Relaxed structures from a DFT study of CH3F adsorbed on N-terminated ε-TaN(10-11)

They can include metastable forms and reference structures, such as a clean host or a free molecule. Learned potentials proposed many of the starting structures, and made any amorphous part.

A slab (CFH3N48Ta48), relaxed in rev-vdW-DF2 with the first 56 atoms held:
101
Lattice="10.7408 0 0 0 10.4199 0 0 0 25" pbc="T T F"
N 3.712 1.023 6
N 9.083 3.628 6
N 3.712 6.233 6
N 9.083 8.838 6
Ta 5.541 0 6.553
Ta 0.17 2.605 6.553
Ta 5.541 5.21 6.553
Ta 0.17 7.815 6.553
Ta 2.224 0 6.961
N 7.594 0.559 6.961
Ta 7.594 2.605 6.961
N 2.224 3.164 6.961
Ta 2.224 5.21 6.961
N 7.594 5.769 6.961
Ta 7.594 7.815 6.961
N 2.224 8.374 6.961
Ta 9.648 0 7.369
Ta 4.277 2.605 7.369
Ta 9.648 5.21 7.369
Ta 4.277 7.815 7.369
N 0.735 1.023 7.922
N 6.106 3.628 7.922
N 0.735 6.233 7.922
N 6.106 8.838 7.922
N 5.292 1.023 8.447
N 10.662 3.628 8.447
N 5.292 6.233 8.447
N 10.662 8.838 8.447
Ta 7.12 0 9
Ta 1.75 2.605 9
Ta 7.12 5.21 9
Ta 1.75 7.815 9
Ta 3.803 0 9.408
N 9.174 0.559 9.408
Ta 9.174 2.605 9.408
N 3.803 3.164 9.408
Ta 3.803 5.21 9.408
N 9.174 5.769 9.408
Ta 9.174 7.815 9.408
N 3.803 8.374 9.408
Ta 0.486 0 9.816
Ta 5.857 2.605 9.816
Ta 0.486 5.21 9.816
Ta 5.857 7.815 9.816
N 2.315 1.023 10.369
N 7.685 3.628 10.369
N 2.315 6.233 10.369
N 7.685 8.838 10.369
N 6.872 1.023 10.894
N 1.501 3.628 10.894
N 6.872 6.233 10.894
N 1.501 8.838 10.894
Ta 8.7 0 11.447
Ta 3.33 2.605 11.447
Ta 8.7 5.21 11.447
Ta 3.33 7.815 11.447
Ta 0.018 2.591 11.85
Ta 5.387 10.408 11.847
N 0.011 0.552 11.857
N 5.379 3.155 11.855
Ta 5.391 5.195 11.852
N 0.007 5.763 11.856
Ta 0.017 7.803 11.851
N 5.384 8.369 11.858
Ta 7.436 2.601 12.265
Ta 2.065 5.207 12.267
Ta 7.443 7.815 12.271
Ta 2.066 10.418 12.266
N 3.902 1.022 12.794
N 9.273 3.627 12.793
N 3.904 6.232 12.795
N 9.275 8.838 12.8
N 8.413 1.002 13.332
N 3.041 3.607 13.339
N 3.042 8.815 13.336
N 8.412 6.211 13.359
Ta 10.353 0.017 13.933
Ta 4.975 2.626 13.934
Ta 10.35 5.232 13.931
Ta 4.978 7.844 13.929
Ta 6.858 0.01 14.261
N 1.634 0.594 14.319
Ta 1.49 2.603 14.27
N 7.004 3.183 14.322
Ta 6.854 5.191 14.255
N 1.634 5.798 14.324
Ta 1.492 7.808 14.264
N 6.996 8.425 14.301
Ta 3.73 0.029 14.594
Ta 9.102 2.634 14.592
Ta 3.734 5.242 14.592
Ta 9.093 7.848 14.641
N 0.017 8.802 15.147
N 5.37 0.986 15.162
N 0.001 3.591 15.159
N 5.383 6.197 15.161
F 8.492 7.595 16.8
H 6.441 7.565 16.951
H 7.262 9.134 17.381
C 7.28 8.042 17.47
H 7.393 7.709 18.506

A slab (CFH3N48Ta48), relaxed in rev-vdW-DF2 with the first 56 atoms held:
101
Lattice="10.7408 0 0 0 10.4199 0 0 0 25" pbc="T T F"
N 3.712 1.023 6
N 9.083 3.628 6
N 3.712 6.233 6
N 9.083 8.838 6
Ta 5.541 0 6.553
Ta 0.17 2.605 6.553
Ta 5.541 5.21 6.553
Ta 0.17 7.815 6.553
Ta 2.224 0 6.961
N 7.594 0.559 6.961
Ta 7.594 2.605 6.961
N 2.224 3.164 6.961
Ta 2.224 5.21 6.961
N 7.594 5.769 6.961
Ta 7.594 7.815 6.961
N 2.224 8.374 6.961
Ta 9.648 0 7.369
Ta 4.277 2.605 7.369
Ta 9.648 5.21 7.369
Ta 4.277 7.815 7.369
N 0.735 1.023 7.922
N 6.106 3.628 7.922
N 0.735 6.233 7.922
N 6.106 8.838 7.922
N 5.292 1.023 8.447
N 10.662 3.628 8.447
N 5.292 6.233 8.447
N 10.662 8.838 8.447
Ta 7.12 0 9
Ta 1.75 2.605 9
Ta 7.12 5.21 9
Ta 1.75 7.815 9
Ta 3.803 0 9.408
N 9.174 0.559 9.408
Ta 9.174 2.605 9.408
N 3.803 3.164 9.408
Ta 3.803 5.21 9.408
N 9.174 5.769 9.408
Ta 9.174 7.815 9.408
N 3.803 8.374 9.408
Ta 0.486 0 9.816
Ta 5.857 2.605 9.816
Ta 0.486 5.21 9.816
Ta 5.857 7.815 9.816
N 2.315 1.023 10.369
N 7.685 3.628 10.369
N 2.315 6.233 10.369
N 7.685 8.838 10.369
N 6.872 1.023 10.894
N 1.501 3.628 10.894
N 6.872 6.233 10.894
N 1.501 8.838 10.894
Ta 8.7 0 11.447
Ta 3.33 2.605 11.447
Ta 8.7 5.21 11.447
Ta 3.33 7.815 11.447
Ta 0.018 2.591 11.85
Ta 5.387 10.408 11.847
N 0.011 0.552 11.857
N 5.379 3.155 11.855
Ta 5.391 5.195 11.852
N 0.007 5.763 11.856
Ta 0.017 7.803 11.852
N 5.384 8.369 11.858
Ta 7.436 2.601 12.265
Ta 2.065 5.208 12.267
Ta 7.443 7.815 12.271
Ta 2.066 10.418 12.266
N 3.902 1.022 12.794
N 9.273 3.627 12.793
N 3.904 6.232 12.795
N 9.275 8.838 12.8
N 8.413 1.002 13.331
N 3.041 3.607 13.339
N 3.043 8.815 13.336
N 8.412 6.211 13.359
Ta 10.352 0.017 13.933
Ta 4.975 2.626 13.934
Ta 10.35 5.232 13.931
Ta 4.979 7.844 13.929
Ta 6.859 0.01 14.26
N 1.634 0.594 14.319
Ta 1.49 2.603 14.27
N 7.004 3.183 14.322
Ta 6.853 5.191 14.256
N 1.635 5.798 14.324
Ta 1.492 7.808 14.264
N 6.997 8.425 14.302
Ta 3.73 0.029 14.594
Ta 9.102 2.634 14.592
Ta 3.734 5.241 14.592
Ta 9.094 7.847 14.64
N 0.018 8.802 15.147
N 5.37 0.986 15.162
N 0.001 3.591 15.159
N 5.383 6.197 15.161
F 8.495 7.584 16.799
H 6.445 7.57 16.967
H 7.277 9.139 17.371
C 7.291 8.048 17.473
H 7.41 7.726 18.512

A slab (CFH3N48Ta48), relaxed in rev-vdW-DF2 with the first 56 atoms held:
101
Lattice="10.7408 0 0 0 10.4199 0 0 0 25" pbc="T T F"
N 3.712 1.023 6
N 9.083 3.628 6
N 3.712 6.233 6
N 9.083 8.838 6
Ta 5.541 0 6.553
Ta 0.17 2.605 6.553
Ta 5.541 5.21 6.553
Ta 0.17 7.815 6.553
Ta 2.224 0 6.961
N 7.594 0.559 6.961
Ta 7.594 2.605 6.961
N 2.224 3.164 6.961
Ta 2.224 5.21 6.961
N 7.594 5.769 6.961
Ta 7.594 7.815 6.961
N 2.224 8.374 6.961
Ta 9.648 0 7.369
Ta 4.277 2.605 7.369
Ta 9.648 5.21 7.369
Ta 4.277 7.815 7.369
N 0.735 1.023 7.922
N 6.106 3.628 7.922
N 0.735 6.233 7.922
N 6.106 8.838 7.922
N 5.292 1.023 8.447
N 10.662 3.628 8.447
N 5.292 6.233 8.447
N 10.662 8.838 8.447
Ta 7.12 0 9
Ta 1.75 2.605 9
Ta 7.12 5.21 9
Ta 1.75 7.815 9
Ta 3.803 0 9.408
N 9.174 0.559 9.408
Ta 9.174 2.605 9.408
N 3.803 3.164 9.408
Ta 3.803 5.21 9.408
N 9.174 5.769 9.408
Ta 9.174 7.815 9.408
N 3.803 8.374 9.408
Ta 0.486 0 9.816
Ta 5.857 2.605 9.816
Ta 0.486 5.21 9.816
Ta 5.857 7.815 9.816
N 2.315 1.023 10.369
N 7.685 3.628 10.369
N 2.315 6.233 10.369
N 7.685 8.838 10.369
N 6.872 1.023 10.894
N 1.501 3.628 10.894
N 6.872 6.233 10.894
N 1.501 8.838 10.894
Ta 8.7 0 11.447
Ta 3.33 2.605 11.447
Ta 8.7 5.21 11.447
Ta 3.33 7.815 11.447
Ta 0.018 2.591 11.85
Ta 5.387 10.408 11.847
N 0.011 0.552 11.857
N 5.379 3.154 11.855
Ta 5.391 5.195 11.852
N 0.007 5.763 11.856
Ta 0.017 7.803 11.851
N 5.384 8.369 11.858
Ta 7.436 2.601 12.265
Ta 2.065 5.207 12.267
Ta 7.443 7.815 12.271
Ta 2.067 10.418 12.266
N 3.902 1.022 12.794
N 9.273 3.627 12.793
N 3.904 6.232 12.795
N 9.276 8.838 12.8
N 8.413 1.002 13.332
N 3.041 3.607 13.339
N 3.043 8.815 13.336
N 8.412 6.211 13.359
Ta 10.352 0.018 13.933
Ta 4.975 2.626 13.934
Ta 10.35 5.232 13.931
Ta 4.978 7.844 13.929
Ta 6.859 0.01 14.26
N 1.634 0.594 14.319
Ta 1.49 2.603 14.27
N 7.004 3.183 14.322
Ta 6.853 5.191 14.255
N 1.635 5.798 14.324
Ta 1.492 7.808 14.264
N 6.996 8.426 14.301
Ta 3.73 0.029 14.594
Ta 9.102 2.634 14.592
Ta 3.734 5.242 14.592
Ta 9.093 7.848 14.64
N 0.017 8.803 15.146
N 5.37 0.986 15.162
N 0.001 3.591 15.159
N 5.383 6.197 15.161
F 8.492 7.587 16.798
H 6.441 7.564 16.956
H 7.267 9.136 17.366
C 7.283 8.046 17.467
H 7.399 7.723 18.506

A slab (CFH3N48Ta48), relaxed in rev-vdW-DF2 with the first 56 atoms held:
101
Lattice="10.7408 0 0 0 10.4199 0 0 0 25" pbc="T T F"
N 3.712 1.023 6
N 9.083 3.628 6
N 3.712 6.233 6
N 9.083 8.838 6
Ta 5.541 0 6.553
Ta 0.17 2.605 6.553
Ta 5.541 5.21 6.553
Ta 0.17 7.815 6.553
Ta 2.224 0 6.961
N 7.594 0.559 6.961
Ta 7.594 2.605 6.961
N 2.224 3.164 6.961
Ta 2.224 5.21 6.961
N 7.594 5.769 6.961
Ta 7.594 7.815 6.961
N 2.224 8.374 6.961
Ta 9.648 0 7.369
Ta 4.277 2.605 7.369
Ta 9.648 5.21 7.369
Ta 4.277 7.815 7.369
N 0.735 1.023 7.922
N 6.106 3.628 7.922
N 0.735 6.233 7.922
N 6.106 8.838 7.922
N 5.292 1.023 8.447
N 10.662 3.628 8.447
N 5.292 6.233 8.447
N 10.662 8.838 8.447
Ta 7.12 0 9
Ta 1.75 2.605 9
Ta 7.12 5.21 9
Ta 1.75 7.815 9
Ta 3.803 0 9.408
N 9.174 0.559 9.408
Ta 9.174 2.605 9.408
N 3.803 3.164 9.408
Ta 3.803 5.21 9.408
N 9.174 5.769 9.408
Ta 9.174 7.815 9.408
N 3.803 8.374 9.408
Ta 0.486 0 9.816
Ta 5.857 2.605 9.816
Ta 0.486 5.21 9.816
Ta 5.857 7.815 9.816
N 2.315 1.023 10.369
N 7.685 3.628 10.369
N 2.315 6.233 10.369
N 7.685 8.838 10.369
N 6.872 1.023 10.894
N 1.501 3.628 10.894
N 6.872 6.233 10.894
N 1.501 8.838 10.894
Ta 8.7 0 11.447
Ta 3.33 2.605 11.447
Ta 8.7 5.21 11.447
Ta 3.33 7.815 11.447
Ta 5.387 5.198 11.847
Ta 0.018 7.801 11.85
N 0.007 0.553 11.856
Ta 0.017 2.593 11.851
N 5.384 3.159 11.858
N 0.011 5.762 11.857
N 5.379 8.364 11.855
Ta 5.391 10.405 11.852
Ta 7.443 2.605 12.271
Ta 2.066 5.208 12.266
Ta 7.436 7.811 12.265
Ta 2.065 10.417 12.267
N 3.904 1.022 12.795
N 9.276 3.628 12.8
N 3.902 6.232 12.794
N 9.273 8.837 12.793
N 3.043 3.605 13.336
N 8.413 6.212 13.332
N 3.041 8.817 13.339
N 8.412 1.001 13.359
Ta 10.35 0.022 13.931
Ta 4.978 2.634 13.929
Ta 10.352 5.228 13.933
Ta 4.975 7.836 13.934
N 1.635 0.588 14.324
Ta 1.492 2.598 14.264
N 6.996 3.216 14.301
Ta 6.859 5.22 14.26
N 1.634 5.804 14.319
Ta 1.49 7.813 14.27
N 7.004 8.393 14.322
Ta 6.853 10.401 14.255
Ta 3.734 0.031 14.592
Ta 9.094 2.638 14.64
Ta 3.73 5.239 14.594
Ta 9.102 7.844 14.592
N 0.017 3.592 15.147
N 5.383 0.987 15.161
N 5.37 6.196 15.162
N 0.001 8.801 15.159
F 8.487 2.365 16.795
H 6.437 2.373 16.956
H 7.287 3.933 17.363
C 7.286 2.842 17.465
H 7.399 2.519 18.504

A slab (CFH3N48Ta48), relaxed in rev-vdW-DF2 with the first 56 atoms held:
101
Lattice="10.7408 0 0 0 10.4199 0 0 0 25" pbc="T T F"
N 3.712 1.023 6
N 9.083 3.628 6
N 3.712 6.233 6
N 9.083 8.838 6
Ta 5.541 0 6.553
Ta 0.17 2.605 6.553
Ta 5.541 5.21 6.553
Ta 0.17 7.815 6.553
Ta 2.224 0 6.961
N 7.594 0.559 6.961
Ta 7.594 2.605 6.961
N 2.224 3.164 6.961
Ta 2.224 5.21 6.961
N 7.594 5.769 6.961
Ta 7.594 7.815 6.961
N 2.224 8.374 6.961
Ta 9.648 0 7.369
Ta 4.277 2.605 7.369
Ta 9.648 5.21 7.369
Ta 4.277 7.815 7.369
N 0.735 1.023 7.922
N 6.106 3.628 7.922
N 0.735 6.233 7.922
N 6.106 8.838 7.922
N 5.292 1.023 8.447
N 10.662 3.628 8.447
N 5.292 6.233 8.447
N 10.662 8.838 8.447
Ta 7.12 0 9
Ta 1.75 2.605 9
Ta 7.12 5.21 9
Ta 1.75 7.815 9
Ta 3.803 0 9.408
N 9.174 0.559 9.408
Ta 9.174 2.605 9.408
N 3.803 3.164 9.408
Ta 3.803 5.21 9.408
N 9.174 5.769 9.408
Ta 9.174 7.815 9.408
N 3.803 8.374 9.408
Ta 0.486 0 9.816
Ta 5.857 2.605 9.816
Ta 0.486 5.21 9.816
Ta 5.857 7.815 9.816
N 2.315 1.023 10.369
N 7.685 3.628 10.369
N 2.315 6.233 10.369
N 7.685 8.838 10.369
N 6.872 1.023 10.894
N 1.501 3.628 10.894
N 6.872 6.233 10.894
N 1.501 8.838 10.894
Ta 8.7 0 11.447
Ta 3.33 2.605 11.447
Ta 8.7 5.21 11.447
Ta 3.33 7.815 11.447
Ta 0.018 2.592 11.849
N 0.013 0.553 11.86
N 5.382 3.157 11.856
Ta 5.388 5.197 11.851
N 0.008 5.76 11.855
Ta 0.021 7.8 11.852
N 5.377 8.368 11.856
Ta 5.387 10.408 11.851
Ta 2.072 0.001 12.27
Ta 7.437 2.603 12.266
Ta 2.065 5.205 12.265
Ta 7.435 7.812 12.267
N 3.905 1.025 12.795
N 9.273 3.627 12.793
N 3.902 6.232 12.794
N 9.275 8.836 12.795
N 8.415 0.999 13.336
N 3.042 3.606 13.336
N 8.41 6.21 13.338
N 3.041 8.818 13.354
Ta 10.355 0.026 13.935
Ta 4.983 2.625 13.932
Ta 10.345 5.231 13.933
Ta 4.976 7.84 13.933
N 1.629 0.608 14.306
Ta 1.488 2.613 14.267
N 7.005 3.2 14.32
Ta 6.86 5.209 14.272
N 1.633 5.789 14.323
Ta 1.485 7.798 14.26
N 7.005 8.405 14.325
Ta 6.862 10.415 14.261
Ta 3.722 0.03 14.628
Ta 9.101 2.636 14.594
Ta 3.731 5.241 14.592
Ta 9.104 7.844 14.592
N 5.389 0.99 15.152
N 10.738 3.592 15.161
N 5.371 6.199 15.163
N 0.008 8.795 15.154
F 3.191 10.245 16.81
H 4.559 8.926 17.575
H 4.975 0.269 17.713
C 4.191 9.93 17.812
H 3.663 9.977 18.769
